Relaxed structures: Fm-3m BaS(100) on Pa-3 RuTe2(100)

2 cells of BaS(100) on 1 of RuTe2(100), with [010] along [010]; the film is strained by +0.4% and +0.4% in the plane and +0.1% along its normal. The learned potential PET-MAD placed the film on the substrate, for up to three pairs of terminations. DFT then relaxed up to 6 Å on each side of the interface, with the rest of the substrate held and the rest of the film rigid, and the same atoms of each slab alone.

The interface (12 Ba, 14 Ru, 12 S and 28 Te atoms), relaxed in r2SCAN+rVV10:
66
Lattice="6.4169 0 0 0 6.4169 0 0 0 53.76" pbc="T T F"
Te 5.562 2.361 6.975
Te 4.054 5.566 6.974
Ru 6.342 0.066 7.944
Ru 3.275 3.271 7.944
Te 2.391 0.839 8.526
Te 0.813 4.051 8.521
Te 5.585 0.839 10.213
Te 4.038 4.048 10.211
Ru 6.411 3.206 10.999
Ru 3.214 6.415 10.999
Te 2.395 2.395 11.813
Te 0.814 5.603 11.813
Te 5.603 2.395 13.394
Te 4.022 5.603 13.394
Ru 0 0 14.208
Ru 3.208 3.208 14.208
Te 2.395 0.814 15.022
Te 0.814 4.022 15.022
Te 5.603 0.814 16.602
Te 4.022 4.022 16.602
Ru 3.208 0 17.416
Ru 0 3.208 17.416
Te 2.395 2.395 18.23
Te 0.814 5.603 18.23
Te 5.603 2.395 19.811
Te 4.022 5.603 19.811
Ru 0 0 20.625
Ru 3.208 3.208 20.625
Te 2.395 0.814 21.439
Te 0.814 4.022 21.439
Te 5.589 0.806 23.015
Te 4.018 4.017 23.016
Ru 6.407 3.199 23.839
Ru 3.194 6.408 23.837
Te 2.375 2.37 24.622
Te 0.799 5.585 24.64
Te 5.562 2.335 26.265
Te 3.998 5.547 26.268
Ru 3.131 3.134 26.908
Ru 0.006 6.336 26.925
Te 2.321 0.839 27.79
Te 0.821 4.038 27.811
Ba 5.637 2.662 30.828
S 5.616 5.924 30.831
S 2.475 2.677 30.984
Ba 2.416 5.834 30.96
S 5.622 2.65 34.016
Ba 5.609 5.855 34.02
Ba 2.408 2.635 34.066
S 2.398 5.85 34.081
S 2.401 2.643 37.243
Ba 5.609 2.643 37.243
Ba 2.401 5.851 37.243
S 5.609 5.851 37.243
Ba 2.401 2.643 40.44
S 5.609 2.643 40.44
S 2.401 5.851 40.44
Ba 5.609 5.851 40.44
Ba 5.613 2.645 43.643
Ba 2.405 5.853 43.643
S 2.402 2.645 43.651
S 5.61 5.854 43.651
Ba 2.404 2.64 46.774
S 5.613 2.641 46.772
S 2.404 5.85 46.772
Ba 5.612 5.848 46.774

The strained slab of Fm-3m BaS(100) alone (12 Ba and 12 S atoms), relaxed in r2SCAN+rVV10:
24
Lattice="6.4169 0 0 0 6.4169 0 0 0 30.24" pbc="T T F"
S 2.337 2.578 7.189
Ba 5.544 2.572 7.185
Ba 2.336 5.778 7.187
S 5.546 5.785 7.194
Ba 2.334 2.578 10.319
S 5.541 2.578 10.313
S 2.333 5.789 10.314
Ba 5.542 5.787 10.319
S 2.333 2.578 13.524
Ba 5.541 2.578 13.524
Ba 2.333 5.787 13.524
S 5.541 5.787 13.524
Ba 2.333 2.578 16.721
S 5.541 2.578 16.721
S 2.333 5.787 16.721
Ba 5.541 5.787 16.721
S 2.334 2.58 19.932
Ba 5.545 2.58 19.924
Ba 2.337 5.789 19.924
S 5.542 5.789 19.932
Ba 2.336 2.575 23.055
S 5.545 2.577 23.053
S 2.336 5.785 23.053
Ba 5.544 5.783 23.055
